Relaxed structures: Cmc21 SrBi2Ta2O9(100) on Fd-3m C(100)

2 cells of SrBi2Ta2O9(100) on 9 of C(100), with [01-1] along [011]; the film is strained by −3.3% and −3.5% in the plane and +3.1% along its normal. The learned potential PET-MAD placed the film on the substrate, for up to three pairs of terminations. DFT then relaxed up to 6 Å on each side of the interface, with the rest of the substrate held and the rest of the film rigid, and the same atoms of each slab alone.

The interface (16 Bi, 144 C, 18 H, 72 O, 8 Sr and 16 Ta atoms), relaxed in r2SCAN+rVV10:
274
Lattice="7.5494 0 0 0 7.5494 0 0 0 56" pbc="T T F"
H 2.271 1.26 7.612
H 4.787 1.26 7.612
H 7.304 1.26 7.612
H 2.271 3.776 7.612
H 4.787 3.776 7.612
H 7.304 3.776 7.612
H 2.271 6.293 7.612
H 4.787 6.293 7.612
H 7.304 6.293 7.612
H 1.154 1.255 8.377
H 3.671 1.255 8.377
H 6.187 1.255 8.377
H 1.154 3.772 8.377
H 3.671 3.772 8.377
H 6.187 3.772 8.377
H 1.154 6.288 8.377
H 3.671 6.288 8.377
H 6.187 6.288 8.377
C 0.148 1.259 8.629
C 2.665 1.259 8.629
C 5.181 1.259 8.629
C 0.148 3.775 8.629
C 2.665 3.775 8.629
C 5.181 3.775 8.629
C 0.148 6.292 8.629
C 2.665 6.292 8.629
C 5.181 6.292 8.629
C 2.511 0.001 9.464
C 5.028 0.001 9.464
C 7.544 0.001 9.464
C 2.511 2.517 9.464
C 5.028 2.517 9.464
C 7.544 2.517 9.464
C 2.511 5.034 9.464
C 5.028 5.034 9.464
C 7.544 5.034 9.464
C 1.256 0 10.363
C 3.773 0 10.363
C 6.289 0 10.363
C 1.256 2.517 10.363
C 3.773 2.517 10.363
C 6.289 2.517 10.363
C 1.256 5.033 10.363
C 3.773 5.033 10.363
C 6.289 5.033 10.363
C 1.259 1.258 11.247
C 3.775 1.258 11.247
C 6.292 1.258 11.247
C 1.259 3.775 11.247
C 3.775 3.775 11.247
C 6.292 3.775 11.247
C 1.259 6.291 11.247
C 3.775 6.291 11.247
C 6.292 6.291 11.247
C 0 1.258 12.135
C 2.516 1.258 12.135
C 5.033 1.258 12.135
C 0 3.774 12.135
C 2.516 3.774 12.135
C 5.033 3.774 12.135
C 0 6.291 12.135
C 2.516 6.291 12.135
C 5.033 6.291 12.135
C 0 0 13.021
C 2.517 0 13.021
C 5.033 0 13.021
C 0 2.517 13.021
C 2.517 2.517 13.021
C 5.033 2.517 13.021
C 0 5.033 13.021
C 2.517 5.033 13.021
C 5.033 5.033 13.021
C 1.258 0 13.91
C 3.775 0 13.91
C 6.291 0 13.91
C 1.258 2.517 13.91
C 3.775 2.517 13.91
C 6.291 2.517 13.91
C 1.258 5.033 13.91
C 3.775 5.033 13.91
C 6.291 5.033 13.91
C 1.258 1.258 14.8
C 3.775 1.258 14.8
C 6.291 1.258 14.8
C 1.258 3.775 14.8
C 3.775 3.775 14.8
C 6.291 3.775 14.8
C 1.258 6.291 14.8
C 3.775 6.291 14.8
C 6.291 6.291 14.8
C 0 1.258 15.69
C 2.517 1.258 15.69
C 5.033 1.258 15.69
C 0 3.775 15.69
C 2.517 3.775 15.69
C 5.033 3.775 15.69
C 0 6.291 15.69
C 2.517 6.291 15.69
C 5.033 6.291 15.69
C 0 0 16.579
C 2.517 0 16.579
C 5.033 0 16.579
C 0 2.517 16.579
C 2.517 2.517 16.579
C 5.033 2.517 16.579
C 0 5.033 16.579
C 2.517 5.033 16.579
C 5.033 5.033 16.579
C 1.258 0 17.469
C 3.775 0 17.469
C 6.291 0 17.469
C 1.258 2.517 17.469
C 3.775 2.517 17.469
C 6.291 2.517 17.469
C 1.258 5.033 17.469
C 3.775 5.033 17.469
C 6.291 5.033 17.469
C 1.261 1.257 18.344
C 1.267 3.775 18.34
C 1.264 6.295 18.345
C 3.77 1.255 18.377
C 6.277 1.253 18.359
C 3.776 3.783 18.371
C 6.29 3.766 18.355
C 3.777 6.286 18.376
C 6.286 6.303 18.362
C 7.543 1.253 19.204
C 0.011 3.757 19.2
C 0.01 6.307 19.207
C 2.502 1.256 19.253
C 5.023 1.252 19.3
C 2.518 3.795 19.253
C 5.034 3.778 19.283
C 2.513 6.282 19.257
C 5.029 6.291 19.298
C 0.018 5.031 20.01
C 0.018 0.048 20.099
C 0.014 2.464 20.078
C 2.488 2.565 20.114
C 2.484 7.51 20.138
C 5.026 2.517 20.186
C 2.501 5.04 20.184
C 5.082 5.037 20.197
C 5.011 7.538 20.228
C 1.242 0.011 21.042
C 1.241 2.508 21.002
C 6.345 2.53 21.04
C 1.175 5.027 20.988
C 6.427 5.03 20.983
C 3.688 2.507 21.07
C 3.788 5.061 21.13
C 3.659 7.545 21.107
C 6.35 7.53 21.073
C 6.385 1.263 21.82
C 0.8 3.758 21.799
C 6.739 3.794 21.835
C 0.83 6.289 21.813
C 6.806 6.262 21.843
C 1.615 1.282 21.892
C 3.29 1.271 21.916
C 3.845 3.761 21.866
C 3.671 6.317 22.053
O 6.495 1.289 23.056
O 1.343 3.726 23.084
O 4.151 3.721 23.061
O 4.588 6.645 23.052
Bi 2.007 5.777 23.72
Bi 6.113 5.218 23.814
Bi 4.343 1.278 24.14
Bi 0.955 1.795 24.266
O 2.778 2.923 25.186
O 6.93 3.14 25.212
O 6.671 7.221 25.168
O 2.894 7.51 25.167
Ta 6.702 7.082 27.005
O 4.79 2.849 27.113
Ta 2.928 3.289 27.051
Ta 6.691 3.313 27.06
O 6.239 5.176 27.111
O 1.028 6.612 27.126
Ta 2.885 7.135 27.115
O 3.253 5.188 27.233
O 2.468 1.414 27.326
O 7.005 1.397 27.427
O 1.027 3.627 27.416
O 4.776 7.396 27.366
Sr 1.071 1.506 29.254
Sr 4.87 1.474 29.252
O 3.038 3.144 29.256
O 6.508 3.424 29.255
Sr 1.095 5.248 29.252
Sr 4.846 5.281 29.254
O 6.813 6.918 29.256
O 2.733 7.199 29.255
O 0.998 3.551 31.044
O 4.773 7.326 31.044
O 6.94 1.398 31.06
O 3.166 5.172 31.06
O 2.496 1.402 31.422
O 4.777 2.885 31.434
Ta 6.687 3.311 31.448
O 6.271 5.176 31.422
O 1.002 6.66 31.434
Ta 2.913 7.086 31.448
Ta 2.908 3.317 31.45
Ta 6.682 7.091 31.45
O 6.885 3.102 33.313
O 2.684 3.506 33.313
O 3.11 6.877 33.313
O 6.459 7.28 33.313
Bi 5.054 1.568 34.346
Bi 1.122 1.727 34.334
Bi 1.279 5.342 34.346
Bi 4.897 5.501 34.334
O 6.828 1.546 35.64
O 3.005 1.598 35.626
O 4.94 3.43 35.63
O 1.116 3.483 35.642
O 3.054 5.321 35.64
O 6.78 5.372 35.626
O 1.165 7.204 35.63
O 4.891 7.258 35.642
Bi 3.162 3.453 36.923
Bi 6.78 3.611 36.934
Bi 6.937 7.228 36.923
Bi 3.005 7.386 36.934
O 1.22 1.219 37.955
O 4.575 1.618 37.953
O 4.995 4.993 37.955
O 0.8 5.393 37.953
O 6.665 1.002 39.835
Ta 1.026 1.424 39.819
Ta 4.795 1.431 39.813
O 2.89 4.776 39.835
Ta 1.021 5.205 39.813
Ta 4.801 5.199 39.819
O 0.615 3.29 39.853
O 4.389 7.065 39.853
O 2.887 1.662 40.222
O 5.051 3.285 40.212
O 6.662 5.436 40.222
O 1.276 7.06 40.212
O 4.926 1.256 42.017
O 0.846 1.537 42.016
Sr 2.983 3.361 42.013
Sr 6.733 3.394 42.015
O 1.151 5.031 42.017
O 4.62 5.312 42.016
Sr 6.757 7.136 42.013
Sr 2.958 7.168 42.015
O 2.874 1.618 43.69
O 4.994 3.275 43.696
O 6.648 5.393 43.69
O 1.22 7.05 43.696
Ta 1.036 1.398 44.194
Ta 4.772 1.438 44.191
Ta 0.998 5.212 44.191
Ta 4.811 5.172 44.194
O 6.652 1.024 44.272
O 0.623 3.279 44.262
O 2.878 4.798 44.272
O 4.397 7.053 44.262
O 1.472 0.986 45.978
O 4.358 1.868 45.978
O 5.247 4.761 45.978
O 0.583 5.642 45.978
Bi 2.951 0.058 47.334
Bi 3.434 3.343 47.334
Bi 6.725 3.833 47.334
Bi 7.209 7.118 47.334
O 2.656 1.77 48.399
O 5.15 3.047 48.39
O 6.431 5.545 48.399
O 1.376 6.822 48.39

The strained slab of Cmc21 SrBi2Ta2O9(100) alone (16 Bi, 72 O, 8 Sr and 16 Ta atoms), relaxed in r2SCAN+rVV10:
112
Lattice="7.5494 0 0 0 7.5494 0 0 0 40.32" pbc="T T F"
O 1.163 3.719 7.398
O 4.78 6.77 7.38
O 6.7 1.439 7.513
O 4.573 4.114 8.129
Bi 6.189 5.371 8.096
Bi 2.703 5.127 8.158
Bi 4.971 0.974 8.5
Bi 0.779 2.14 8.624
O 6.192 7.133 9.735
O 6.867 3.293 9.768
O 2.443 3.784 9.839
O 2.97 6.861 9.754
O 2.283 1.456 11.589
O 4.592 2.911 11.63
Ta 6.501 3.362 11.634
O 0.791 6.686 11.637
Ta 2.715 7.12 11.559
Ta 2.722 3.377 11.653
O 6.041 5.207 11.701
Ta 6.486 7.102 11.672
O 6.776 1.428 11.924
O 4.576 7.421 12.019
O 0.804 3.583 12.1
O 2.975 5.233 12.081
Sr 4.676 1.524 13.811
Sr 0.877 1.557 13.812
O 2.845 3.195 13.815
O 6.314 3.475 13.814
Sr 0.901 5.299 13.811
Sr 4.652 5.332 13.812
O 6.619 6.969 13.815
O 2.539 7.25 13.814
O 6.746 1.448 15.618
O 0.804 3.602 15.603
O 2.972 5.223 15.618
O 4.579 7.377 15.603
O 2.302 1.452 15.981
O 4.583 2.936 15.993
Ta 2.714 3.367 16.009
Ta 6.493 3.362 16.007
O 6.077 5.227 15.981
O 0.808 6.711 15.993
Ta 2.719 7.137 16.007
Ta 6.488 7.142 16.009
O 6.691 3.153 17.872
O 2.49 3.557 17.872
O 2.916 6.927 17.872
O 6.265 7.331 17.872
Bi 4.86 1.618 18.905
Bi 0.928 1.777 18.892
Bi 1.085 5.393 18.905
Bi 4.703 5.552 18.892
O 2.811 1.649 20.184
O 6.634 1.597 20.198
O 0.922 3.534 20.2
O 4.746 3.481 20.188
O 2.86 5.372 20.198
O 6.586 5.423 20.184
O 0.972 7.255 20.188
O 4.697 7.309 20.2
Bi 2.968 3.504 21.482
Bi 6.586 3.662 21.493
Bi 6.743 7.278 21.482
Bi 2.812 7.437 21.493
O 1.026 1.269 22.513
O 4.381 1.669 22.511
O 4.801 5.044 22.513
O 0.606 5.443 22.511
O 6.471 1.052 24.393
Ta 0.832 1.475 24.377
Ta 4.602 1.481 24.371
O 0.421 3.341 24.411
O 2.696 4.827 24.393
Ta 4.607 5.25 24.377
Ta 0.827 5.256 24.371
O 4.196 7.115 24.411
O 2.693 1.713 24.78
O 4.857 3.336 24.771
O 6.468 5.487 24.78
O 1.082 7.111 24.771
O 4.732 1.307 26.576
O 0.652 1.588 26.575
Sr 2.789 3.412 26.572
Sr 6.539 3.444 26.573
O 0.957 5.082 26.576
O 4.426 5.362 26.575
Sr 2.765 7.219 26.573
Sr 6.563 7.186 26.572
O 2.68 1.669 28.248
O 6.454 5.443 28.248
O 4.801 3.326 28.254
O 1.026 7.101 28.254
Ta 4.579 1.488 28.75
Ta 0.804 5.263 28.75
O 6.459 1.075 28.831
Ta 0.842 1.448 28.752
O 0.429 3.329 28.821
O 2.684 4.849 28.831
Ta 4.617 5.223 28.752
O 4.204 7.104 28.821
O 1.278 1.037 30.537
O 4.164 1.919 30.536
O 5.053 4.811 30.537
O 0.389 5.693 30.536
Bi 2.757 0.109 31.892
Bi 3.24 3.394 31.892
Bi 6.532 3.884 31.892
Bi 7.015 7.169 31.892
O 4.957 3.098 32.949
O 1.182 6.873 32.949
O 2.462 1.821 32.957
O 6.237 5.595 32.957
